Relaxed structures from a DFT study of an O vacancy near the interface of amorphous Al2O3 on β-Ga2O3(-201)

They can include metastable forms and reference structures, such as a clean host or a free molecule. Learned potentials proposed many of the starting structures, and made any amorphous part.

A periodic cell (Al96Ga120O323, charge +1, net moment 1 μB), relaxed in HSE06:
539
Lattice="10.9108 10.5813 0 -10.2616 10.5813 0 0 0 25.3893" pbc="T T T"
Al 0.491 9.932 0.04
Al 0.802 20.516 0.024
Ga -4.599 8.67 0.129
Ga 5.985 8.677 0.112
Ga 3.689 6.655 0.231
Ga 4.007 17.232 0.224
Ga -0.703 2.249 0.352
Ga -2.404 10.711 0.429
Ga 8.164 10.725 0.415
Ga -0.364 12.826 0.363
Ga 2.02 14.812 0.449
Ga 1.699 4.229 0.459
O 3.387 4.851 0.824
O -5.13 6.936 0.767
O 5.463 6.937 0.776
O 3.706 15.433 0.825
O -2.959 9.063 1.032
O 7.622 9.07 1.018
O 0.995 2.66 1.079
O 0.413 5.507 1.08
O -5.813 9.954 1.104
O 4.783 9.953 1.105
O 1.321 13.248 1.09
O 0.737 16.097 1.076
O -2.18 6.128 1.168
O -0.65 11.043 1.18
O 9.928 11.044 1.169
O -6.351 12.489 1.23
O 4.222 12.489 1.243
O -4.058 14.584 1.164
O 6.541 14.597 1.163
O -1.856 16.706 1.163
O 2.629 7.69 1.301
O -0.08 8.49 1.321
O -8.726 10.427 1.317
O 1.864 10.425 1.328
O -3.585 12.017 1.256
O 6.986 12.013 1.261
O 2.946 18.271 1.289
O 0.239 19.073 1.314
O -1.764 3.383 1.411
O -1.463 13.96 1.389
Ga -4.126 5.88 2.018
Ga -3.801 16.467 2.019
Ga -5.91 14.343 2.087
Ga 4.672 14.339 2.087
Ga -1.882 8.017 2.194
Ga -7.367 9.274 2.166
Ga 3.233 9.277 2.167
Ga -8.183 12.178 2.234
Ga 2.413 12.179 2.24
Ga -1.563 18.608 2.184
Ga 1.053 7.19 2.258
Ga 1.372 17.769 2.251
Ga -5.19 11.375 2.427
Ga 5.403 11.373 2.421
Ga -1.201 4.943 2.484
Ga -2.986 13.479 2.497
Ga 7.602 13.478 2.481
Ga -0.88 15.528 2.474
Ga 0.269 10.105 2.637
Ga 0.587 20.688 2.624
O 2.767 3.211 3.148
O 4.945 5.312 3.122
O -3.466 7.36 3.144
O 7.125 7.363 3.144
O 5.265 15.895 3.116
O 3.09 13.795 3.159
O -0.686 6.714 3.265
O -6.94 10.971 3.298
O 3.65 10.966 3.303
O -4.749 13.1 3.34
O 5.837 13.105 3.336
O -0.364 17.297 3.261
O -2.913 4.634 3.361
O 2.084 6.026 3.433
O -6.29 8.185 3.414
O 4.3 8.184 3.421
O 1.492 8.83 3.42
O 9.261 9.452 3.446
O -2.589 15.215 3.36
O 2.404 16.61 3.43
O 1.817 19.415 3.41
O 0.627 1.076 3.48
O -1.324 9.452 3.45
O -4.121 10.252 3.504
O 6.466 10.251 3.51
O 0.955 11.659 3.486
O -0.056 3.923 3.569
O -1.926 12.344 3.601
O 8.657 12.344 3.599
O 0.262 14.505 3.559
Ga 3.792 6.496 3.96
Ga -4.593 8.534 4.012
Ga 5.997 8.534 4.017
Ga 4.114 17.076 3.956
Ga 1.666 4.354 4.068
Ga 1.984 14.939 4.067
Ga -0.573 2.262 4.152
Ga -2.462 10.682 4.159
Ga 8.125 10.683 4.159
Ga -0.245 12.845 4.156
Ga -0.827 6.88 5.138
Ga -0.502 17.462 5.135
Ga -3.021 4.764 5.211
Ga -7.063 11.098 5.158
Ga 3.524 11.099 5.162
Ga -4.877 13.224 5.202
Ga 5.708 13.225 5.196
Ga -2.694 15.348 5.213
Ga 1.385 8.955 5.258
Ga 1.71 19.534 5.251
O -1.316 5.204 5.723
O 0.854 7.278 5.739
O -7.514 9.429 5.744
O -5.362 11.536 5.713
O 5.225 11.537 5.713
O -3.181 13.662 5.748
O 7.404 13.659 5.747
O -0.99 15.786 5.723
O 1.18 17.858 5.737
O 3.072 9.43 5.751
O 1.504 4.482 5.931
O 3.676 6.6 5.865
O -4.717 8.704 5.894
O 5.871 8.702 5.9
O 4.555 14.416 5.948
O 1.823 15.065 5.932
O 3.999 17.183 5.862
O -0.708 2.385 5.998
O -4.17 5.955 5.953
O -1.972 8.052 5.957
O 0.212 10.166 5.995
O -2.572 10.839 5.998
O 8.017 10.834 5.999
O -8.191 12.289 5.974
O 2.393 12.292 5.974
O -0.386 12.971 6.001
O -6.027 14.415 5.953
O -3.842 16.536 5.96
O -1.645 18.63 5.96
O 0.539 20.741 5.994
Ga 4.858 5.381 6.946
Ga 1.903 6.231 6.95
Ga -6.485 8.349 6.938
Ga 4.103 8.351 6.943
Ga 5.179 15.961 6.942
Ga 0.505 1.133 6.989
Ga 2.682 3.249 6.974
Ga -0.296 4.141 6.985
Ga -3.534 7.489 6.956
Ga 7.058 7.489 6.966
Ga -1.355 9.593 6.988
Ga 9.236 9.587 6.992
Ga -4.329 10.482 6.975
Ga 6.258 10.482 6.976
Ga 0.83 11.721 6.992
Ga -2.154 12.612 7.019
Ga 8.431 12.607 7.015
Ga 3.007 13.833 6.975
Ga 0.029 14.726 6.99
Ga 2.226 16.813 6.955
O 2.522 7.783 7.947
O 2.849 18.365 7.947
O 0.918 2.904 7.992
O -1.862 3.577 8
O 3.106 5.026 7.982
O 0.347 5.666 7.992
O -5.311 7.127 7.973
O 5.275 7.125 7.981
O -3.131 9.233 7.991
O 7.457 9.229 7.996
O -5.873 9.895 7.97
O 4.713 9.897 7.97
O -0.951 11.367 8.011
O 9.639 11.36 8.007
O -3.72 12.033 8.001
O 6.867 12.03 7.998
O 1.24 13.489 7.997
O -1.536 14.161 8.012
O 3.428 15.608 7.986
O 0.671 16.247 7.999
O -2.507 6.423 8.213
O -0.318 8.529 8.217
O -8.718 10.645 8.222
O 1.868 10.651 8.22
O -6.538 12.774 8.217
O 4.048 12.773 8.211
O -4.37 14.904 8.225
O 6.215 14.9 8.212
O -2.177 17.005 8.228
O 0.01 19.104 8.227
Ga -3.013 4.761 8.8
Ga -0.815 6.854 8.771
Ga 1.38 8.967 8.76
Ga -7.021 11.087 8.759
Ga 3.566 11.089 8.763
Ga -4.859 13.229 8.796
Ga 5.727 13.228 8.79
Ga -2.686 15.345 8.813
Ga -0.483 17.431 8.797
Ga 1.708 19.542 8.772
Ga 0.779 3.042 9.85
Ga 2.978 5.15 9.842
Ga -5.419 7.248 9.839
Ga 5.166 7.253 9.847
Ga -3.243 9.365 9.853
Ga 7.345 9.356 9.859
Ga -1.075 11.501 9.867
Ga 9.516 11.485 9.863
Ga 1.108 13.63 9.856
Ga 3.302 15.731 9.855
O 0.301 1.357 10.404
O 2.48 3.474 10.403
O 4.661 5.588 10.441
O -3.733 7.689 10.418
O 6.854 7.68 10.431
O -1.557 9.817 10.414
O 9.034 9.803 10.417
O 0.622 11.946 10.406
O 2.808 14.053 10.402
O 4.991 16.167 10.429
O -0.407 4.233 10.593
O -0.931 7.001 10.639
O -6.578 8.431 10.624
O 4.002 8.451 10.602
O 1.248 9.098 10.62
O -4.399 10.57 10.622
O 6.184 10.562 10.619
O -7.136 11.214 10.622
O 3.444 11.223 10.623
O 8.35 12.681 10.631
O -0.052 14.818 10.643
O 1.585 19.667 10.632
O -3.131 4.892 10.666
O 1.831 6.33 10.674
O -2.23 12.695 10.657
O 5.615 13.348 10.654
O -4.972 13.354 10.663
O -2.797 15.469 10.684
O 2.152 16.915 10.671
O -0.595 17.568 10.664
Ga -1.943 3.65 11.64
Ga 0.21 5.77 11.629
Ga 2.443 7.902 11.631
Ga -5.946 9.975 11.62
Ga 4.636 9.985 11.624
Ga -8.913 10.853 11.618
Ga 1.67 10.874 11.623
Ga 6.794 12.103 11.645
Ga -2.72 6.639 11.706
Ga -0.514 8.747 11.659
Ga -3.787 12.107 11.659
Ga -6.736 12.984 11.652
Ga 3.851 12.993 11.659
Ga -1.601 14.242 11.674
Ga -4.569 15.108 11.714
Ga 6.013 15.111 11.708
Ga 0.58 16.345 11.686
Ga -2.381 17.21 11.719
Ga 2.779 18.449 11.661
Ga -0.183 19.311 11.666
O 0.108 10.299 12.619
O -8.288 12.391 12.619
O 2.3 12.399 12.631
O 0.434 20.87 12.615
O 4.095 3.973 12.665
O -4.28 6.075 12.701
O -2.073 8.183 12.655
O -7.71 9.609 12.664
O 2.866 9.626 12.659
O -5.534 11.761 12.715
O 5.048 11.756 12.716
O 7.245 13.881 12.737
O 4.441 14.542 12.657
O -3.953 16.642 12.718
O -1.747 18.756 12.665
O -0.902 2.575 12.821
O 1.212 4.666 12.782
O -1.497 5.428 12.75
O 0.672 7.552 12.767
O -4.911 8.921 12.85
O 5.668 8.909 12.842
O 7.828 11.025 12.843
O -0.559 13.169 12.85
O -3.361 13.891 12.771
O -1.153 16.003 12.778
O 1.004 18.121 12.788
O 3.456 6.889 12.913
O -2.753 11.035 12.858
O 1.613 15.264 12.862
O 3.78 17.43 12.96
Ga 2.871 5.207 13.266
Ga 9.528 11.475 13.338
Ga 0.794 2.988 13.359
Ga -3.225 9.357 13.427
Ga 7.352 9.35 13.416
Ga -1.051 11.488 13.357
Ga 1.14 13.585 13.394
Ga -5.435 7.278 13.472
Ga 5.153 7.269 13.474
Ga 3.284 15.731 13.456
Al -7.793 9.719 14.43
Al 2.789 9.739 14.427
Al -5.591 11.782 14.512
Al 4.987 11.794 14.52
Al 7.212 13.958 14.535
Al -1.471 5.513 14.566
Al 0.545 7.674 14.572
Al -3.389 13.964 14.575
Al -1.131 16.082 14.6
Al 0.887 18.22 14.601
O 4.444 10.153 14.94
O -6.147 10.159 14.953
O -3.979 12.344 15.026
O 6.617 12.337 15.002
O -2.035 3.889 15.07
O 2.709 5.09 15.076
O 0.149 6.014 15.097
O 2.152 8.246 15.149
O -8.979 10.803 15.126
O -1.732 14.471 15.08
O 0.506 16.558 15.12
O 0.722 2.885 15.184
O 1.619 10.821 15.152
O -1.172 11.563 15.194
O 9.406 11.553 15.176
O 1.06 13.48 15.221
O 5.993 15.107 15.211
O 2.489 18.813 15.163
O -2.582 6.686 15.314
O -5.246 7.38 15.32
O 5.317 7.359 15.323
O -3.32 9.498 15.27
O 7.258 9.477 15.261
O -6.764 12.9 15.303
O -4.663 15.089 15.302
O 3.199 15.616 15.264
O -2.261 17.249 15.341
O -0.604 8.771 15.397
O 3.849 12.885 15.374
O -0.279 19.327 15.402
Al 3.901 4.002 15.782
Al -4.156 6.066 15.911
Al -8.433 12.264 15.976
Al 2.177 12.284 16.024
Al -3.833 16.683 16.003
Al -2.948 11.268 16.144
Al 7.631 11.252 16.111
Al 4.385 14.476 16.112
Al -0.936 2.726 16.185
Al -5.01 9.057 16.176
Al 5.555 9.056 16.163
Al 10.491 10.347 16.167
Al -0.073 10.363 16.173
Al -0.604 13.315 16.205
Al 1.333 5.235 16.372
Al -2.121 8.297 16.427
Al 8.463 8.281 16.423
Al 1.7 15.75 16.45
Al 2.339 8.331 16.953
O -2.257 12.858 17.043
O 8.309 12.851 17.038
Al 2.661 18.903 16.968
O 0.113 1.378 17.102
O -4.622 10.719 17.069
O 5.97 10.692 17.065
O 0.445 11.952 17.131
O 0.017 4.17 17.18
O -1.848 10.202 17.245
O 8.719 10.205 17.232
O 0.247 14.756 17.188
O 2.945 4.318 17.282
O 1.517 6.792 17.33
O 6.743 8.031 17.333
O 3.951 9.046 17.256
O -6.638 9.055 17.264
O 1.829 17.378 17.346
O -3.668 5.265 17.392
O -3.82 8.096 17.355
O 3.005 14.794 17.447
O -3.332 15.778 17.426
O 1.363 20.053 17.445
O 1.035 9.455 17.466
O -7.657 11.628 17.522
O 2.926 11.604 17.557
O -1.263 7.193 17.709
O 5.433 14.104 17.671
O -0.948 17.766 17.714
Al -6.176 10.722 17.9
Al 4.419 10.719 17.925
Al 7.312 13.99 18.065
Al -3.121 13.914 18.214
Al -9.187 11.019 18.275
Al 1.398 11.002 18.314
O -4.953 13.877 18.328
Al -2.387 5.96 18.351
Al -2.046 16.515 18.363
Al 3.867 4.187 18.733
Al 0.352 7.411 18.694
Al 4.169 14.731 18.738
Al 0.665 17.995 18.696
Al 8.126 11.111 18.821
Al -0.345 4.124 18.902
O -2.091 4.269 18.92
Al -2.339 11.018 18.867
Al 0.027 14.689 18.924
O -1.728 14.848 19.019
Al -3.927 8.273 19.127
Al 6.647 8.26 19.113
O 6.976 12.505 19.157
O -3.357 12.394 19.312
O 0.156 5.743 19.562
O 2.143 7.879 19.628
O 0.491 16.326 19.568
O 2.461 18.513 19.612
O 4.258 5.594 19.697
O -3.101 6.792 19.732
O -5.634 8.417 19.714
O 4.951 8.363 19.716
O -2.95 9.571 19.741
O 7.568 9.619 19.698
O 4.718 11.04 19.668
O -5.846 11.13 19.656
O 4.532 16.183 19.669
O -2.765 17.375 19.726
O 0.428 2.887 19.875
O -9.081 10.775 19.943
O -0.968 11.178 19.886
O 9.478 11.257 19.886
Al -5.014 12.826 19.875
O 0.838 13.44 19.86
O 0.066 19.164 19.922
O -0.232 8.544 19.952
O 1.578 10.721 19.976
O 3.845 13.547 20.009
O -6.883 13.623 19.973
Al -6.94 7.226 20.118
Al 3.655 7.2 20.14
Al 5.569 12.664 20.276
Al 1.891 3.102 20.839
Al 4.447 9.734 20.805
Al -6.136 9.792 20.791
Al 2.3 13.651 20.831
Al 1.582 19.704 20.83
Al -0.061 1.278 20.902
Al 1.288 9.074 20.86
Al -1.452 9.563 20.902
Al 9.079 9.599 20.864
Al 0.347 11.822 20.934
O 6.159 14.317 20.978
O -4.524 14.122 21.104
Al 0.336 5.839 21.316
Al 5.375 15.901 21.348
Al 0.681 16.399 21.317
Al 5.023 5.288 21.371
Al -2.583 6.495 21.405
Al -2.246 17.065 21.397
O 1.663 4.677 21.711
O -7.638 9.46 21.746
O 2.011 15.232 21.687
O -1.332 5.237 21.837
O -6.456 6.903 21.794
O 4.124 6.867 21.819
O 2.959 9.406 21.78
O -0.993 15.808 21.845
O -1.902 8.019 21.948
O -1.595 18.601 21.92
O 0.36 20.821 21.91
O 1.567 1.837 21.963
O 0.938 7.326 22.022
O 0.072 10.216 21.953
O 5.759 12.062 21.97
O 1.936 12.401 21.966
O 1.262 17.9 22.003
O -4.159 6.259 22.089
O 5.577 9.318 22.086
O -5.02 9.391 22.092
O -3.829 16.773 22.067
O -1.089 2.203 22.242
O -0.722 12.781 22.25
O 8.168 10.53 22.323
O -2.394 10.559 22.317
Al 5.514 7.64 22.826
Al -5.082 7.676 22.822
Al -4.028 10.651 22.809
Al 6.51 10.654 22.751
Al 5.952 13.724 22.765
O 4.634 15.006 22.77
Al -1.682 3.731 22.906
O 4.323 4.473 22.855
Al -4.611 13.822 22.872
Al -1.32 14.307 22.921
Al 2.651 4.769 23.202
Al -0.952 11.221 23.23
Al 9.606 11.22 23.216
Al 2.993 15.333 23.186
O -3.377 3.701 23.5
Al -7.462 9.417 23.541
Al 3.135 9.403 23.57
O -3.018 14.308 23.556
Al 1.745 1.721 23.683
Al -1.929 8.275 23.696
Al 2.091 12.294 23.693
Al 1.328 17.954 23.734
Al -1.613 18.872 23.667
Al 1 7.374 23.753
O 6.942 7.948 23.982
O -3.648 7.989 23.981
O -7.182 11.119 24.09
O 3.406 11.107 24.108
O 2.08 3.404 24.164
O 2.212 6.141 24.239
O -6.292 8.182 24.177
O 4.302 8.159 24.195
O 2.407 13.982 24.162
O 2.549 16.719 24.217
O -0.372 17.62 24.238
O -0.696 7.03 24.256
O 1.559 8.948 24.28
O 1.876 19.537 24.255
O 0.252 1.022 24.36
O -0.82 4.142 24.413
O -1.146 9.717 24.41
O 9.437 9.721 24.398
O 0.593 11.601 24.373
O -4.936 12.935 24.371
O 5.614 12.994 24.406
O -0.462 14.728 24.421
O -4.35 10.479 24.544
O 6.221 10.493 24.504
O -1.969 12.233 24.679
O 8.598 12.246 24.681
Al -5.759 11.512 25.166
Al 4.84 11.548 25.154
Al -3.385 13.422 25.197
Al 7.159 13.456 25.152
Al -0.984 5.644 25.31
Al -0.656 16.241 25.3
